Relaxed structures: F-43m ScNiSb(110) on R3c BiAlO3(11-20)

3 cells of ScNiSb(110) on 2 of BiAlO3(11-20), with [1-1-2] along [2-201]; the film is strained by +2.9% and +1.9% in the plane and −1.3% along its normal. The learned potential PET-MAD placed the film on the substrate, for up to three pairs of terminations. DFT then relaxed up to 6 Å on each side of the interface, with the rest of the substrate held and the rest of the film rigid, and the same atoms of each slab alone.

The interface (28 Al, 28 Bi, 33 Ni, 84 O, 33 Sb and 33 Sc atoms), relaxed in r2SCAN+rVV10:
239
Lattice="0.0728 7.5934 0 -10.7756 0 0 0 0 56" pbc="T T F"
O -8.687 2.393 7.267
O -3.3 2.393 7.267
O -9.256 5.845 7.448
O -3.868 5.845 7.448
O -7.458 0.109 8.122
O -2.07 0.109 8.122
Bi -9.886 3.89 8.057
Bi -4.498 3.89 8.057
Bi -10.605 0.002 8.505
Bi -5.217 0.002 8.505
Al -7.76 1.836 8.653
Al -2.372 1.836 8.653
Al -7.878 6.042 8.703
Al -2.491 6.042 8.703
O -7.944 4.226 8.968
O -2.556 4.226 8.968
O -6.248 1.928 9.647
O -0.86 1.928 9.647
O -6.259 6.167 9.77
O -0.872 6.167 9.77
O -8.953 1.906 10.021
O -3.565 1.906 10.021
O -9.077 6.447 9.976
O -3.689 6.447 9.976
O -10.22 4.067 10.965
O -4.832 4.067 10.965
Al -10.52 2.152 11.137
Al -5.133 2.152 11.137
Al -10.436 5.932 11.221
Al -5.048 5.932 11.221
Bi -8.012 3.925 11.269
Bi -2.624 3.925 11.269
Bi -8.094 0.223 11.406
Bi -2.706 0.223 11.406
O -10.375 0.295 11.572
O -4.987 0.295 11.572
O -6.376 2.397 12.513
O -0.988 2.397 12.513
O -8.861 5.855 12.46
O -3.473 5.855 12.46
O -9.05 2.326 12.612
O -3.662 2.326 12.612
O -6.157 5.865 12.739
O -0.769 5.865 12.739
O -7.623 0.262 13.714
O -2.235 0.262 13.714
Bi -10.713 0.044 13.928
Bi -5.325 0.044 13.928
Al -7.752 2.116 13.928
Al -2.364 2.116 13.928
Bi -10.676 3.841 13.928
Bi -5.289 3.841 13.928
Al -7.716 5.913 13.928
Al -2.328 5.913 13.928
O -7.587 4.058 14.142
O -2.199 4.058 14.142
O -6.194 2.068 15.116
O -0.806 2.068 15.116
O -9.063 6.168 15.201
O -3.676 6.168 15.201
O -6.37 6.168 15.33
O -0.982 6.168 15.33
O -8.887 2.068 15.415
O -3.5 2.068 15.415
O -10.28 4.058 16.389
O -4.893 4.058 16.389
Bi -8.019 0.044 16.603
Bi -2.631 0.044 16.603
Al -10.446 2.116 16.603
Al -5.058 2.116 16.603
Bi -7.983 3.841 16.603
Bi -2.595 3.841 16.603
Al -10.41 5.913 16.603
Al -5.022 5.913 16.603
O -10.317 0.262 16.817
O -4.929 0.262 16.817
O -8.851 5.865 17.792
O -3.463 5.865 17.792
O -6.406 2.372 17.876
O -1.018 2.372 17.876
O -9.1 2.372 18.006
O -3.712 2.372 18.006
O -6.157 5.865 18.09
O -0.769 5.865 18.09
O -7.623 0.262 19.065
O -2.235 0.262 19.065
Bi -10.713 0.044 19.279
Bi -5.325 0.044 19.279
Al -7.752 2.116 19.279
Al -2.364 2.116 19.279
Bi -10.676 3.841 19.279
Bi -5.289 3.841 19.279
Al -7.716 5.913 19.279
Al -2.328 5.913 19.279
O -7.587 4.058 19.493
O -2.199 4.058 19.493
O -0.804 2.093 20.433
O -6.208 2.053 20.5
O -9.027 6.103 20.565
O -3.639 6.171 20.65
O -8.894 2.091 20.742
O -6.364 6.194 20.657
O -0.974 6.189 20.665
O -3.498 2.092 20.757
O -10.323 4.05 21.73
O -4.973 4.078 21.716
Bi -8.112 0.052 21.866
Bi -2.505 3.703 21.899
Bi -8.091 3.89 21.913
Al -5.043 5.909 21.916
O -10.295 0.255 21.995
Al -10.499 2.102 22.01
Al -5.075 2.159 21.966
Al -10.449 5.916 22.04
Bi -2.348 7.531 22.077
O -4.998 0.284 22.216
O -1.247 2.143 23.036
O -8.914 5.818 23.14
O -9.075 2.354 23.319
O -3.826 2.458 23.285
O -0.963 6.044 23.295
O -6.365 2.374 23.541
O -6.155 5.886 23.456
O -3.586 5.969 23.509
Bi -5.255 0.038 24.425
O -7.612 0.156 24.528
Al -7.826 1.92 24.479
Al -2.599 2.228 24.51
Al -2.124 5.691 24.567
O -2.379 0.436 24.671
O -2.052 3.924 24.748
Bi -5.219 4.089 24.669
Al -8.037 6 24.684
Bi -0.055 0.473 25.101
O -7.301 4.479 25.29
Bi -10.733 3.438 25.709
O -3.696 2.069 26.018
O -9.24 6.126 26.016
O -7.991 2.266 26.204
O -1.695 6.181 26.228
Sc -2.817 0.389 26.776
Ni -4.288 3.577 27.302
Sc -7.12 3.785 27.285
Sc 0.043 6.107 27.345
Sb -5.18 6.146 27.444
Ni -0.477 1.352 27.525
Ni -7.805 6.388 27.677
Sb -8.764 1.111 27.832
Sb -1.746 3.516 27.973
Sb -5.143 2.458 29.517
Ni -4.133 7.515 29.538
Sb -8.704 5.051 29.63
Sc -3.366 5.056 29.635
Sb -1.475 7.575 29.604
Ni -7.799 2.515 29.665
Ni -0.637 5.043 29.722
Sc -6.771 7.539 29.653
Sc -10.425 2.607 29.79
Sc -3.347 1.24 31.686
Sc -6.873 3.775 31.728
Ni -4.22 3.759 31.723
Sb -8.693 1.217 31.77
Ni -0.647 1.234 31.752
Sb -1.549 3.769 31.792
Sc -10.454 6.311 31.755
Ni -7.747 6.297 31.764
Sb -5.069 6.29 31.755
Sc -10.489 2.504 33.856
Ni -7.796 2.503 33.856
Sb -5.112 2.496 33.855
Sb -8.68 5.027 33.855
Sc -3.281 5.035 33.856
Ni -0.588 5.034 33.856
Sc -6.849 7.566 33.856
Ni -4.155 7.565 33.856
Sb -1.472 7.558 33.855
Sb -8.716 1.23 35.971
Sc -3.318 1.238 35.972
Ni -0.624 1.238 35.972
Sc -6.885 3.769 35.972
Ni -4.192 3.769 35.972
Sb -1.508 3.761 35.971
Sc -10.453 6.3 35.972
Ni -7.759 6.3 35.972
Sb -5.076 6.292 35.971
Sc -10.489 2.504 38.087
Ni -7.796 2.503 38.088
Sb -5.112 2.496 38.087
Sb -8.68 5.027 38.087
Sc -3.281 5.035 38.087
Ni -0.588 5.034 38.088
Sc -6.849 7.566 38.087
Ni -4.155 7.565 38.088
Sb -1.472 7.558 38.087
Sb -8.716 1.23 40.203
Sc -3.318 1.238 40.203
Ni -0.624 1.238 40.204
Sc -6.885 3.769 40.203
Ni -4.192 3.769 40.204
Sb -1.508 3.761 40.203
Sc -10.453 6.3 40.203
Ni -7.759 6.3 40.204
Sb -5.076 6.292 40.203
Sc -10.489 2.504 42.319
Ni -7.796 2.503 42.32
Sb -5.112 2.496 42.318
Sb -8.68 5.027 42.318
Sc -3.281 5.035 42.319
Ni -0.588 5.034 42.32
Sc -6.849 7.566 42.319
Ni -4.155 7.565 42.32
Sb -1.472 7.558 42.318
Sb -8.717 1.23 44.417
Sc -3.318 1.24 44.414
Ni -0.624 1.241 44.412
Sc -6.886 3.771 44.414
Ni -4.192 3.772 44.412
Sb -1.509 3.761 44.417
Sc -10.454 6.302 44.414
Ni -7.759 6.303 44.412
Sb -5.076 6.292 44.417
Sc -10.485 2.515 46.55
Ni -7.791 2.514 46.514
Sb -5.118 2.487 46.521
Sb -8.685 5.019 46.521
Sc -3.277 5.046 46.55
Ni -0.583 5.045 46.514
Sb -1.477 7.55 46.521
Sc -6.845 7.577 46.55
Ni -4.15 7.576 46.514
Sc -3.289 1.283 48.545
Ni -0.576 1.316 48.46
Sc -6.856 3.815 48.545
Ni -4.144 3.847 48.46
Sc -10.424 6.346 48.545
Ni -7.711 6.378 48.46
Sb -8.721 1.233 48.756
Sb -1.513 3.764 48.756
Sb -5.081 6.295 48.756

The strained slab of F-43m ScNiSb(110) alone (33 Ni, 33 Sb and 33 Sc atoms), relaxed in r2SCAN+rVV10:
99
Lattice="0.0728 7.5934 0 -10.7756 0 0 0 0 34.56" pbc="T T F"
Sb -8.598 1.221 6.63
Sb -1.39 3.752 6.63
Sb -4.958 6.283 6.63
Sc -3.176 1.261 6.815
Sc -6.743 3.792 6.815
Sc -10.311 6.323 6.815
Ni -0.493 1.247 6.924
Ni -4.061 3.778 6.924
Ni -7.628 6.309 6.924
Sb -5.02 2.443 8.838
Sc -10.379 2.478 8.813
Ni -7.659 2.511 8.843
Sb -8.587 4.974 8.838
Sc -3.171 5.009 8.813
Ni -0.451 5.042 8.843
Sc -6.738 7.54 8.813
Sb -1.379 7.506 8.838
Ni -4.018 7.573 8.843
Sb -8.61 1.196 10.936
Sc -3.206 1.214 10.944
Ni -0.527 1.193 10.949
Sc -6.773 3.745 10.944
Ni -4.094 3.725 10.949
Sb -1.402 3.727 10.936
Sc -10.341 6.276 10.944
Ni -7.662 6.256 10.949
Sb -4.969 6.258 10.936
Sc -10.387 2.464 13.048
Ni -7.693 2.463 13.049
Sb -5.01 2.456 13.047
Sb -8.577 4.987 13.047
Sc -3.179 4.995 13.048
Ni -0.485 4.994 13.049
Sc -6.746 7.526 13.048
Ni -4.053 7.525 13.049
Sb -1.369 7.518 13.047
Sb -8.614 1.19 15.163
Sc -3.215 1.198 15.164
Ni -0.521 1.198 15.164
Sc -6.783 3.729 15.164
Ni -4.089 3.729 15.164
Sb -1.406 3.721 15.163
Sc -10.35 6.26 15.164
Ni -7.657 6.26 15.164
Sb -4.973 6.252 15.163
Sc -10.387 2.464 17.28
Ni -7.693 2.463 17.28
Sb -5.01 2.456 17.279
Sb -8.577 4.987 17.279
Sc -3.179 4.995 17.28
Ni -0.485 4.994 17.28
Sc -6.746 7.526 17.28
Ni -4.053 7.525 17.28
Sb -1.369 7.518 17.279
Sb -8.614 1.19 19.395
Sc -3.215 1.198 19.395
Ni -0.521 1.198 19.396
Sc -6.783 3.729 19.395
Ni -4.089 3.729 19.396
Sb -1.406 3.721 19.395
Sc -10.35 6.26 19.395
Ni -7.657 6.26 19.396
Sb -4.973 6.252 19.395
Sc -10.387 2.464 21.511
Ni -7.693 2.463 21.512
Sb -5.01 2.456 21.511
Sb -8.577 4.987 21.511
Sc -3.179 4.995 21.511
Ni -0.485 4.994 21.512
Sc -6.746 7.526 21.511
Ni -4.053 7.525 21.512
Sb -1.369 7.518 21.511
Sb -8.614 1.19 23.609
Sc -3.216 1.2 23.606
Ni -0.521 1.201 23.605
Sc -6.783 3.731 23.606
Ni -4.089 3.732 23.605
Sb -1.406 3.721 23.609
Sc -10.351 6.262 23.606
Ni -7.657 6.263 23.605
Sb -4.974 6.252 23.609
Sb -5.015 2.447 25.713
Sc -10.383 2.475 25.742
Ni -7.688 2.474 25.706
Sb -8.583 4.979 25.713
Sc -3.175 5.006 25.742
Ni -0.48 5.005 25.706
Sc -6.742 7.537 25.742
Ni -4.048 7.536 25.706
Sb -1.375 7.51 25.713
Sc -3.186 1.243 27.737
Ni -0.473 1.276 27.652
Sc -6.754 3.775 27.737
Ni -4.041 3.807 27.652
Sc -10.321 6.306 27.737
Ni -7.609 6.338 27.652
Sb -8.619 1.193 27.948
Sb -1.411 3.724 27.948
Sb -4.978 6.255 27.948

The interface (28 Al, 28 Bi, 33 Ni, 84 O, 33 Sb and 33 Sc atoms), relaxed in r2SCAN+rVV10:
239
Lattice="0.0728 7.5934 0 -10.7756 0 0 0 0 56" pbc="T T F"
O -6.6 2.322 7.306
O -1.212 2.322 7.306
O -6.362 5.783 7.47
O -0.974 5.783 7.47
Bi -5.538 3.905 8.203
Bi -0.15 3.905 8.203
Bi -5.542 0.099 8.381
Bi -0.154 0.099 8.381
O -7.725 0.223 8.369
O -2.337 0.223 8.369
Al -7.655 2.039 8.768
Al -2.267 2.039 8.768
Al -7.65 5.962 8.808
Al -2.262 5.962 8.808
O -7.6 4.07 8.914
O -2.212 4.07 8.914
O -6.21 1.868 9.847
O -0.823 1.868 9.847
O -9.107 6.189 9.826
O -3.719 6.189 9.826
O -8.938 2.037 10.023
O -3.55 2.037 10.023
O -6.343 6.305 10.033
O -0.955 6.305 10.033
O -10.29 4.061 11.034
O -4.903 4.061 11.034
Al -10.466 2.127 11.244
Al -5.079 2.127 11.244
Al -10.407 5.93 11.249
Al -5.02 5.93 11.249
Bi -8.056 0.138 11.337
Bi -2.668 0.138 11.337
Bi -8.051 3.9 11.333
Bi -2.663 3.9 11.333
O -10.279 0.266 11.581
O -4.892 0.266 11.581
O -8.844 5.84 12.456
O -3.456 5.84 12.456
O -6.387 2.368 12.567
O -0.999 2.368 12.567
O -9.074 2.361 12.653
O -3.686 2.361 12.653
O -6.157 5.865 12.763
O -0.769 5.865 12.763
O -7.623 0.262 13.737
O -2.235 0.262 13.737
Bi -10.713 0.044 13.951
Bi -5.325 0.044 13.951
Al -7.752 2.116 13.951
Al -2.364 2.116 13.951
Bi -10.676 3.841 13.951
Bi -5.289 3.841 13.951
Al -7.716 5.913 13.951
Al -2.328 5.913 13.951
O -7.587 4.058 14.165
O -2.199 4.058 14.165
O -6.194 2.068 15.14
O -0.806 2.068 15.14
O -9.063 6.168 15.225
O -3.676 6.168 15.225
O -8.887 2.068 15.438
O -3.5 2.068 15.438
O -6.37 6.168 15.354
O -0.982 6.168 15.354
O -10.28 4.058 16.413
O -4.893 4.058 16.413
Bi -8.019 0.044 16.627
Bi -2.631 0.044 16.627
Al -10.446 2.116 16.627
Al -5.058 2.116 16.627
Bi -7.983 3.841 16.627
Bi -2.595 3.841 16.627
Al -10.41 5.913 16.627
Al -5.022 5.913 16.627
O -10.317 0.262 16.841
O -4.929 0.262 16.841
O -8.851 5.865 17.816
O -3.463 5.865 17.816
O -6.406 2.372 17.9
O -1.018 2.372 17.9
O -9.1 2.372 18.029
O -3.712 2.372 18.029
O -6.157 5.865 18.114
O -0.769 5.865 18.114
O -7.623 0.262 19.089
O -2.235 0.262 19.089
Bi -10.713 0.044 19.303
Bi -5.325 0.044 19.303
Al -7.752 2.116 19.303
Al -2.364 2.116 19.303
Bi -10.676 3.841 19.303
Bi -5.289 3.841 19.303
Al -7.716 5.913 19.303
Al -2.328 5.913 19.303
O -7.587 4.058 19.517
O -2.199 4.058 19.517
O -6.159 2.029 20.453
O -0.798 2.063 20.454
O -9.004 6.12 20.641
O -3.675 6.237 20.621
O -6.337 6.237 20.713
O -0.993 6.159 20.704
O -3.488 2.008 20.808
O -8.861 2.082 20.803
O -4.963 4.051 21.652
O -10.313 4.082 21.76
Bi -8.1 0.037 21.941
Bi -2.622 0.181 21.866
Bi -8.021 3.829 21.918
O -10.358 0.243 22.042
Al -10.549 2.112 22.031
Al -5.123 2.186 22.015
Bi -2.573 3.894 21.989
Al -5.027 5.867 22.016
Al -10.506 5.93 22.093
O -4.865 0.325 22.398
O -6.641 2.281 23.072
O -1.233 2.398 23.109
O -3.54 5.736 23.241
O -9.277 2.322 23.381
O -3.734 2.558 23.39
O -6.178 5.913 23.417
O -8.933 5.965 23.427
O -0.858 5.76 23.579
Al -2.326 6.171 24.441
O -2.54 0.324 24.488
Al -7.873 2.099 24.474
Al -2.243 2.06 24.581
Al -7.492 5.707 24.554
Bi -5.198 0.045 24.66
O -7.478 0.31 24.689
O -7.822 3.934 24.758
Bi -10.197 3.935 24.978
Bi -10.337 0.096 25.069
Bi -5.198 3.316 25.077
O -0.704 2.161 25.648
O -3.118 2.923 25.924
O -8.872 1.776 26.061
O -2.578 5.675 26.102
O -6.776 6.052 26.195
Sc -7.772 0.126 26.894
Sc -3.481 4.4 27.361
Sc -10.663 1.95 27.472
Ni -6.367 4.525 27.493
Ni -10.148 6.901 27.515
Ni -2.976 1.764 27.735
Sb -9.14 4.556 27.745
Sb -1.861 7.089 27.73
Sb -5.537 2.064 27.809
Ni -6.546 0.623 29.643
Sb -5.514 5.692 29.597
Sb -9.184 0.573 29.657
Sc -3.845 0.562 29.724
Ni -10.072 3.126 29.748
Sb -1.953 3.099 29.657
Sc -7.449 3.188 29.689
Sc -0.209 5.603 29.745
Ni -2.821 5.67 29.661
Sb -5.6 1.888 31.783
Ni -2.907 1.868 31.801
Sc -0.207 1.855 31.791
Sb -9.148 4.412 31.822
Ni -6.453 4.413 31.773
Sc -3.775 4.395 31.759
Ni -10.023 6.925 31.797
Sc -7.325 6.919 31.751
Sb -1.94 6.937 31.803
Sb -9.187 0.608 33.891
Ni -6.504 0.601 33.892
Sc -3.81 0.6 33.892
Ni -10.071 3.132 33.892
Sc -7.377 3.131 33.892
Sb -1.979 3.139 33.891
Sb -5.547 5.67 33.891
Ni -2.863 5.663 33.892
Sc -0.169 5.662 33.892
Sb -5.583 1.874 36.007
Ni -2.9 1.866 36.008
Sc -0.206 1.866 36.007
Sb -9.151 4.405 36.007
Ni -6.467 4.397 36.008
Sc -3.773 4.397 36.007
Ni -10.035 6.928 36.008
Sc -7.341 6.928 36.007
Sb -1.943 6.936 36.007
Sb -9.187 0.608 38.122
Ni -6.504 0.601 38.124
Sc -3.81 0.6 38.123
Ni -10.071 3.132 38.124
Sc -7.377 3.131 38.123
Sb -1.979 3.139 38.122
Sb -5.547 5.67 38.122
Ni -2.863 5.663 38.124
Sc -0.169 5.662 38.123
Sb -5.583 1.874 40.238
Ni -2.9 1.866 40.239
Sc -0.206 1.866 40.239
Sb -9.151 4.405 40.238
Ni -6.467 4.397 40.239
Sc -3.773 4.397 40.239
Ni -10.035 6.928 40.239
Sc -7.341 6.928 40.239
Sb -1.943 6.936 40.238
Sb -9.187 0.608 42.354
Ni -6.504 0.601 42.355
Sc -3.81 0.6 42.355
Ni -10.071 3.132 42.355
Sc -7.377 3.131 42.355
Sb -1.979 3.139 42.354
Sb -5.547 5.67 42.354
Ni -2.863 5.663 42.355
Sc -0.169 5.662 42.355
Ni -2.9 1.863 44.448
Sc -0.205 1.864 44.45
Ni -6.467 4.394 44.448
Sc -3.773 4.395 44.45
Ni -10.035 6.925 44.448
Sc -7.34 6.926 44.45
Sb -5.583 1.874 44.453
Sb -9.15 4.405 44.453
Sb -1.942 6.936 44.453
Ni -6.509 0.59 46.549
Ni -10.076 3.122 46.549
Ni -2.868 5.653 46.549
Sb -9.182 0.617 46.556
Sc -3.814 0.589 46.585
Sc -7.381 3.12 46.585
Sb -1.974 3.148 46.556
Sb -5.541 5.679 46.556
Sc -0.173 5.651 46.585
Ni -2.947 1.788 48.496
Ni -6.515 4.319 48.496
Ni -10.083 6.85 48.496
Sc -0.235 1.82 48.581
Sc -3.802 4.352 48.581
Sc -7.37 6.883 48.581
Sb -5.578 1.871 48.792
Sb -9.145 4.402 48.792
Sb -1.937 6.933 48.792

The interface (28 Al, 28 Bi, 33 Ni, 84 O, 33 Sb and 33 Sc atoms), relaxed in r2SCAN+rVV10:
239
Lattice="0.0728 7.5934 0 -10.7756 0 0 0 0 56" pbc="T T F"
O -6.263 5.861 7.367
O -0.875 5.861 7.367
O -9.549 2.212 7.522
O -4.161 2.212 7.522
O -7.594 0.384 8.239
O -2.206 0.384 8.239
Bi -5.444 0.047 8.269
Bi -0.056 0.047 8.269
Bi -10.579 3.829 8.487
Bi -5.191 3.829 8.487
Al -8.064 2.104 8.561
Al -2.676 2.104 8.561
O -7.77 3.985 8.582
O -2.383 3.985 8.582
Al -7.569 5.832 8.608
Al -2.182 5.832 8.608
O -6.21 2.132 9.602
O -0.822 2.132 9.602
O -9.052 6.189 9.648
O -3.665 6.189 9.648
O -6.391 6.183 9.966
O -1.003 6.183 9.966
O -8.891 2.035 10.148
O -3.503 2.035 10.148
O -10.261 4.073 10.915
O -4.873 4.073 10.915
Bi -8.012 0.033 11.161
Bi -2.624 0.033 11.161
Al -10.481 2.102 11.152
Al -5.094 2.102 11.152
Bi -7.989 3.825 11.232
Bi -2.601 3.825 11.232
Al -10.412 5.932 11.164
Al -5.024 5.932 11.164
O -10.33 0.254 11.411
O -4.942 0.254 11.411
O -8.849 5.852 12.342
O -3.461 5.852 12.342
O -6.426 2.374 12.431
O -1.038 2.374 12.431
O -9.129 2.416 12.629
O -3.741 2.416 12.629
O -6.157 5.865 12.668
O -0.769 5.865 12.668
O -7.623 0.262 13.642
O -2.235 0.262 13.642
Bi -10.713 0.044 13.856
Bi -5.325 0.044 13.856
Al -7.752 2.116 13.856
Al -2.364 2.116 13.856
Bi -10.676 3.841 13.856
Bi -5.289 3.841 13.856
Al -7.716 5.913 13.856
Al -2.328 5.913 13.856
O -7.587 4.058 14.07
O -2.199 4.058 14.07
O -6.194 2.068 15.045
O -0.806 2.068 15.045
O -9.063 6.168 15.129
O -3.676 6.168 15.129
O -8.887 2.068 15.343
O -3.5 2.068 15.343
O -6.37 6.168 15.259
O -0.982 6.168 15.259
O -10.28 4.058 16.318
O -4.893 4.058 16.318
Bi -8.019 0.044 16.532
Bi -2.631 0.044 16.532
Al -10.446 2.116 16.532
Al -5.058 2.116 16.532
Bi -7.983 3.841 16.532
Bi -2.595 3.841 16.532
Al -10.41 5.913 16.532
Al -5.022 5.913 16.532
O -10.317 0.262 16.746
O -4.929 0.262 16.746
O -8.851 5.865 17.721
O -3.463 5.865 17.721
O -6.406 2.372 17.805
O -1.018 2.372 17.805
O -9.1 2.372 17.934
O -3.712 2.372 17.934
O -6.157 5.865 18.019
O -0.769 5.865 18.019
O -7.623 0.262 18.994
O -2.235 0.262 18.994
Bi -10.713 0.044 19.208
Bi -5.325 0.044 19.208
Al -7.752 2.116 19.208
Al -2.364 2.116 19.208
Bi -10.676 3.841 19.208
Bi -5.289 3.841 19.208
Al -7.716 5.913 19.208
Al -2.328 5.913 19.208
O -7.587 4.058 19.422
O -2.199 4.058 19.422
O -0.79 2.084 20.343
O -6.216 2.097 20.407
O -3.688 6.167 20.436
O -9.039 6.162 20.501
O -1.01 6.118 20.636
O -6.38 6.18 20.621
O -8.9 2.059 20.659
O -3.489 2.108 20.712
O -10.267 4.065 21.662
O -4.923 4.07 21.699
Bi -8.153 0.076 21.846
Bi -2.659 0.089 21.789
Bi -8.059 3.791 21.828
Bi -2.576 3.898 21.78
Al -10.514 2.095 21.932
Al -5.095 2.121 21.893
Al -5.092 5.965 21.931
O -10.379 0.234 21.968
O -4.901 0.29 21.986
Al -10.496 5.927 22.005
O -1.189 2.363 22.94
O -3.537 5.901 22.99
O -8.93 5.934 23.149
O -9.073 2.17 23.196
O -6.352 2.348 23.239
O -3.752 2.363 23.405
O -0.895 5.817 23.486
O -6.204 5.985 23.507
O -2.258 0.298 24.418
Al -2.193 2.194 24.373
Al -7.72 5.659 24.402
Al -2.479 5.963 24.387
Al -7.908 2.176 24.536
Bi -5.184 3.819 24.499
Bi -4.997 0.253 24.726
O -7.564 3.931 24.762
O -7.139 0.586 24.93
O -2.412 4.066 24.902
Bi 0.001 4.24 25.042
Bi -0.014 0.189 25.122
O -0.859 2.187 25.655
O -3.697 6.056 25.769
O -8.24 6.199 26
O -8.927 1.755 26.11
Sc -7.514 0.244 26.921
Sc -2.909 4.686 27.024
Ni -4.055 7.483 27.231
Sb -5.102 2.351 27.323
Sc -10.422 2.391 27.435
Ni -0.378 4.966 27.473
Ni -7.677 2.663 27.677
Sb -8.653 4.933 27.705
Sb -1.346 7.347 27.65
Sb -4.965 6.274 29.34
Ni -4.035 3.707 29.404
Sc -3.234 1.181 29.459
Sb -1.39 3.71 29.512
Ni -7.651 6.316 29.533
Sb -8.576 1.223 29.598
Ni -0.516 1.203 29.585
Sc -6.673 3.799 29.577
Sc -10.29 6.336 29.671
Sb -4.961 2.451 31.611
Sc -3.188 5.002 31.564
Ni -0.483 4.994 31.65
Sc -6.686 7.524 31.614
Ni -4.035 7.521 31.588
Sc -10.369 2.483 31.651
Ni -7.642 2.482 31.667
Sb -8.535 4.991 31.651
Sb -1.38 7.526 31.657
Sb -8.585 1.196 33.735
Sc -3.187 1.204 33.735
Ni -0.493 1.203 33.736
Sc -6.755 3.735 33.735
Ni -4.061 3.735 33.736
Sb -1.377 3.727 33.735
Sc -10.322 6.266 33.735
Ni -7.628 6.266 33.736
Sb -4.945 6.258 33.735
Sc -10.358 2.47 35.851
Ni -7.665 2.469 35.852
Sb -4.981 2.462 35.85
Sb -8.549 4.993 35.85
Sc -3.151 5.001 35.851
Ni -0.457 5 35.852
Sc -6.718 7.532 35.851
Ni -4.024 7.531 35.852
Sb -1.341 7.524 35.85
Sb -8.585 1.196 37.966
Sc -3.187 1.204 37.967
Ni -0.493 1.203 37.967
Sc -6.755 3.735 37.967
Ni -4.061 3.735 37.967
Sb -1.377 3.727 37.966
Sc -10.322 6.266 37.967
Ni -7.628 6.266 37.967
Sb -4.945 6.258 37.966
Sc -10.358 2.47 40.083
Ni -7.665 2.469 40.083
Sb -4.981 2.462 40.082
Sb -8.549 4.993 40.082
Sc -3.151 5.001 40.083
Ni -0.457 5 40.083
Sc -6.718 7.532 40.083
Ni -4.024 7.531 40.083
Sb -1.341 7.524 40.082
Sb -8.585 1.196 42.198
Sc -3.187 1.204 42.198
Ni -0.493 1.203 42.199
Sc -6.755 3.735 42.198
Ni -4.061 3.735 42.199
Sb -1.377 3.727 42.198
Sc -10.322 6.266 42.198
Ni -7.628 6.266 42.199
Sb -4.945 6.258 42.198
Sc -10.359 2.471 44.294
Ni -7.665 2.472 44.292
Sb -4.982 2.461 44.297
Sb -8.549 4.992 44.297
Sc -3.151 5.003 44.294
Ni -0.457 5.003 44.292
Sc -6.719 7.534 44.294
Ni -4.024 7.534 44.292
Sb -1.341 7.524 44.297
Sb -8.591 1.188 46.4
Sc -3.183 1.215 46.429
Ni -0.488 1.214 46.393
Sc -6.75 3.746 46.429
Ni -4.056 3.745 46.393
Sb -1.383 3.719 46.4
Sb -4.95 6.25 46.4
Sc -10.318 6.277 46.429
Ni -7.623 6.276 46.393
Ni -4.049 0.016 48.34
Ni -7.617 2.547 48.34
Ni -0.409 5.078 48.34
Sc -10.33 2.515 48.425
Sc -3.122 5.046 48.425
Sc -6.689 7.577 48.425
Sb -4.986 2.464 48.636
Sb -8.554 4.995 48.636
Sb -1.346 7.526 48.636
